Relaxed crystal structures

TaW2Si4N9 (P3m1), relaxed in r2SCAN:
{"group": "P3m1", "cell": {"a": 2.907, "c": 22.951}, "sites": [["N", "1c", "2/3", "1/3", 0], ["Si", "1b", "1/3", "2/3", 0.0205], ["N", "1b", "1/3", "2/3", 0.0965], ["W", "1a", 0, 0, 0.1508], ["N", "1b", "1/3", "2/3", 0.2053], ["Si", "1b", "1/3", "2/3", 0.2806], ["N", "1c", "2/3", "1/3", 0.3024], ["N", "1b", "1/3", "2/3", 0.437], ["Si", "1c", "2/3", "1/3", 0.4575], ["N", "1c", "2/3", "1/3", 0.5335], ["W", "1a", 0, 0, 0.5878], ["N", "1c", "2/3", "1/3", 0.6463], ["Ta", "1a", 0, 0, 0.713], ["N", "1c", "2/3", "1/3", 0.7683], ["Si", "1c", "2/3", "1/3", 0.8436], ["N", "1b", "1/3", "2/3", 0.8655]]}

Mn3Al3Si2N8 (P3m1), relaxed in r2SCAN:
{"group": "P3m1", "cell": {"a": 6.199, "c": 5.131}, "sites": [["Mn", "3d", 0.8366, 0.1634, 0], ["Si", "1b", "1/3", "2/3", -0.0005], ["Al", "3d", 0.1701, 0.8299, 0.5062], ["Si", "1c", "2/3", "1/3", 0.5169], ["N", "1b", "1/3", "2/3", 0.3506], ["N", "3d", 0.8255, 0.1745, 0.4152], ["N", "1c", "2/3", "1/3", 0.8558], ["N", "3d", 0.1852, 0.8148, 0.8726]]}

MnTa2Si4N9 (P3m1), relaxed in r2SCAN:
{"group": "P3m1", "cell": {"a": 2.938, "c": 22.603}, "sites": [["N", "1c", "2/3", "1/3", 0], ["Si", "1b", "1/3", "2/3", 0.0219], ["N", "1b", "1/3", "2/3", 0.0985], ["Ta", "1a", 0, 0, 0.1543], ["N", "1b", "1/3", "2/3", 0.2099], ["Si", "1b", "1/3", "2/3", 0.2868], ["N", "1c", "2/3", "1/3", 0.308], ["N", "1b", "1/3", "2/3", 0.451], ["Si", "1a", 0, 0, 0.4723], ["N", "1a", 0, 0, 0.5491], ["Ta", "1c", "2/3", "1/3", 0.6046], ["N", "1a", 0, 0, 0.6661], ["Mn", "1b", "1/3", "2/3", 0.7167], ["N", "1c", "2/3", "1/3", 0.7613], ["Si", "1c", "2/3", "1/3", 0.8386], ["N", "1a", 0, 0, 0.8592]]}

Ti3W4Si4N13 (P-3m1), relaxed in r2SCAN:
{"group": "P-3m1", "cell": {"a": 2.902, "c": 33.752}, "sites": [["Ti", "1a", 0, 0, 0], ["N", "2d", "1/3", "2/3", 0.0416], ["W", "2d", "2/3", "1/3", 0.0804], ["N", "2d", "1/3", "2/3", 0.1178], ["Si", "2d", "1/3", "2/3", 0.1692], ["N", "2c", 0, 0, 0.1838], ["N", "2d", "1/3", "2/3", 0.2805], ["Si", "2d", "2/3", "1/3", 0.2949], ["N", "2d", "2/3", "1/3", 0.3464], ["W", "2c", 0, 0, 0.3836], ["N", "2d", "2/3", "1/3", 0.422], ["Ti", "2d", "1/3", "2/3", 0.466], ["N", "1b", 0, 0, 0.5]]}

FeTi4W2Si4N13 (P21/m), relaxed in r2SCAN:
{"group": "P2_1/m", "cell": {"a": 5.067, "b": 2.925, "c": 32.7, "beta": 90.35}, "sites": [["Fe", "2e", 0.2159, 0.25, 0.0005], ["Ti", "2e", 0.2454, 0.25, 0.3862], ["Ti", "2e", 0.2546, 0.25, 0.6138], ["Ti", "2e", 0.5818, 0.25, 0.4618], ["Ti", "2e", 0.9182, 0.25, 0.5382], ["W", "2e", 0.2342, 0.25, 0.0836], ["W", "2e", 0.2676, 0.25, 0.9166], ["Si", "2e", 0.5752, 0.25, 0.2987], ["Si", "2e", 0.5963, 0.25, 0.8251], ["Si", "2e", 0.9036, 0.25, 0.1748], ["Si", "2e", 0.9248, 0.25, 0.7013], ["N", "2e", 0.25, 0.25, 0.5], ["N", "2e", 0.5709, 0.25, 0.1892], ["N", "2e", 0.5774, 0.25, 0.3517], ["N", "2e", 0.5864, 0.25, 0.5759], ["N", "2e", 0.5921, 0.25, 0.7165], ["N", "2e", 0.5982, 0.25, 0.8785], ["N", "2e", 0.6009, 0.25, 0.9559], ["N", "2e", 0.8997, 0.25, 0.0446], ["N", "2e", 0.9011, 0.25, 0.1215], ["N", "2e", 0.9079, 0.25, 0.2835], ["N", "2e", 0.9136, 0.25, 0.4241], ["N", "2e", 0.9226, 0.25, 0.6483], ["N", "2e", 0.9291, 0.25, 0.8108]]}

Ti2Nb2W3Si4N13 (P3m1), relaxed in r2SCAN:
{"group": "P3m1", "cell": {"a": 2.911, "c": 34.207}, "sites": [["N", "1c", "2/3", "1/3", 0], ["Si", "1b", "1/3", "2/3", 0.0142], ["N", "1b", "1/3", "2/3", 0.065], ["W", "1a", 0, 0, 0.1014], ["N", "1b", "1/3", "2/3", 0.1379], ["Si", "1b", "1/3", "2/3", 0.1886], ["N", "1c", "2/3", "1/3", 0.2028], ["N", "1b", "1/3", "2/3", 0.2981], ["Si", "1a", 0, 0, 0.3123], ["N", "1a", 0, 0, 0.3631], ["W", "1c", "2/3", "1/3", 0.3996], ["N", "1a", 0, 0, 0.4378], ["Nb", "1c", "2/3", "1/3", 0.4853], ["N", "1b", "1/3", "2/3", 0.5265], ["Ti", "1a", 0, 0, 0.5627], ["N", "1c", "2/3", "1/3", 0.5987], ["Ti", "1b", "1/3", "2/3", 0.6348], ["N", "1a", 0, 0, 0.671], ["Nb", "1c", "2/3", "1/3", 0.7122], ["N", "1b", "1/3", "2/3", 0.7596], ["W", "1c", "2/3", "1/3", 0.7978], ["N", "1b", "1/3", "2/3", 0.8344], ["Si", "1b", "1/3", "2/3", 0.8852], ["N", "1a", 0, 0, 0.8994]]}

Ti2Nb2W3Si4N13 (P3m1), relaxed in PBEsol:
{"group": "P3m1", "cell": {"a": 2.906, "c": 34.486}, "sites": [["N", "1c", "2/3", "1/3", 0], ["Si", "1b", "1/3", "2/3", 0.0145], ["N", "1b", "1/3", "2/3", 0.065], ["W", "1a", 0, 0, 0.1009], ["N", "1b", "1/3", "2/3", 0.1369], ["Si", "1b", "1/3", "2/3", 0.1874], ["N", "1c", "2/3", "1/3", 0.2018], ["N", "1b", "1/3", "2/3", 0.2991], ["Si", "1a", 0, 0, 0.3136], ["N", "1a", 0, 0, 0.3641], ["W", "1c", "2/3", "1/3", 0.4002], ["N", "1a", 0, 0, 0.438], ["Nb", "1c", "2/3", "1/3", 0.4842], ["N", "1b", "1/3", "2/3", 0.5239], ["Ti", "1a", 0, 0, 0.5601], ["N", "1c", "2/3", "1/3", 0.5954], ["Ti", "1b", "1/3", "2/3", 0.6307], ["N", "1a", 0, 0, 0.6668], ["Nb", "1c", "2/3", "1/3", 0.7066], ["N", "1b", "1/3", "2/3", 0.7528], ["W", "1c", "2/3", "1/3", 0.7906], ["N", "1b", "1/3", "2/3", 0.8266], ["Si", "1b", "1/3", "2/3", 0.8771], ["N", "1a", 0, 0, 0.8916]]}

Ti2Nb3W5Si8N22 (P3m1), relaxed in r2SCAN:
{"group": "P3m1", "cell": {"a": 2.913, "c": 56.687}, "sites": [["Nb", "1c", "2/3", "1/3", 0], ["N", "1a", 0, 0, 0.0252], ["Ti", "1b", "1/3", "2/3", 0.0462], ["N", "1c", "2/3", "1/3", 0.0677], ["Nb", "1a", 0, 0, 0.0925], ["N", "1b", "1/3", "2/3", 0.1212], ["W", "1a", 0, 0, 0.1442], ["N", "1b", "1/3", "2/3", 0.1663], ["Si", "1b", "1/3", "2/3", 0.1969], ["N", "1c", "2/3", "1/3", 0.2055], ["N", "1b", "1/3", "2/3", 0.2604], ["Si", "1c", "2/3", "1/3", 0.2689], ["N", "1c", "2/3", "1/3", 0.2996], ["W", "1a", 0, 0, 0.3215], ["N", "1c", "2/3", "1/3", 0.3435], ["Si", "1c", "2/3", "1/3", 0.3742], ["N", "1b", "1/3", "2/3", 0.3827], ["N", "1c", "2/3", "1/3", 0.4401], ["Si", "1a", 0, 0, 0.4487], ["N", "1a", 0, 0, 0.4793], ["W", "1b", "1/3", "2/3", 0.5013], ["N", "1a", 0, 0, 0.5232], ["Si", "1a", 0, 0, 0.5539], ["N", "1c", "2/3", "1/3", 0.5624], ["N", "1a", 0, 0, 0.6173], ["Si", "1c", "2/3", "1/3", 0.6258], ["N", "1c", "2/3", "1/3", 0.6565], ["W", "1b", "1/3", "2/3", 0.6784], ["N", "1c", "2/3", "1/3", 0.7004], ["Si", "1c", "2/3", "1/3", 0.7311], ["N", "1a", 0, 0, 0.7396], ["N", "1c", "2/3", "1/3", 0.7945], ["Si", "1a", 0, 0, 0.8031], ["N", "1a", 0, 0, 0.8337], ["W", "1b", "1/3", "2/3", 0.8558], ["N", "1a", 0, 0, 0.8788], ["Nb", "1b", "1/3", "2/3", 0.9075], ["N", "1c", "2/3", "1/3", 0.9323], ["Ti", "1a", 0, 0, 0.9538], ["N", "1b", "1/3", "2/3", 0.9748]]}

Ti2Nb3W5Si8N22 (P-6m2), relaxed in r2SCAN:
{"group": "P-6m2", "cell": {"a": 2.913, "c": 56.531}, "sites": [["Nb", "1e", "2/3", "1/3", 0], ["N", "2g", 0, 0, 0.0244], ["Ti", "2h", "1/3", "2/3", 0.0473], ["N", "2i", "2/3", "1/3", 0.0679], ["Nb", "2g", 0, 0, 0.0927], ["N", "2h", "1/3", "2/3", 0.1215], ["W", "2g", 0, 0, 0.1446], ["N", "2h", "1/3", "2/3", 0.1667], ["Si", "2h", "1/3", "2/3", 0.1975], ["N", "2i", "2/3", "1/3", 0.206], ["N", "2h", "1/3", "2/3", 0.261], ["Si", "2i", "2/3", "1/3", 0.2696], ["N", "2i", "2/3", "1/3", 0.3003], ["W", "2g", 0, 0, 0.3223], ["N", "2i", "2/3", "1/3", 0.3444], ["Si", "2i", "2/3", "1/3", 0.3751], ["N", "2h", "1/3", "2/3", 0.3837], ["N", "2i", "2/3", "1/3", 0.4387], ["Si", "2h", "1/3", "2/3", 0.4472], ["N", "2h", "1/3", "2/3", 0.478], ["W", "1b", 0, 0, 0.5]]}
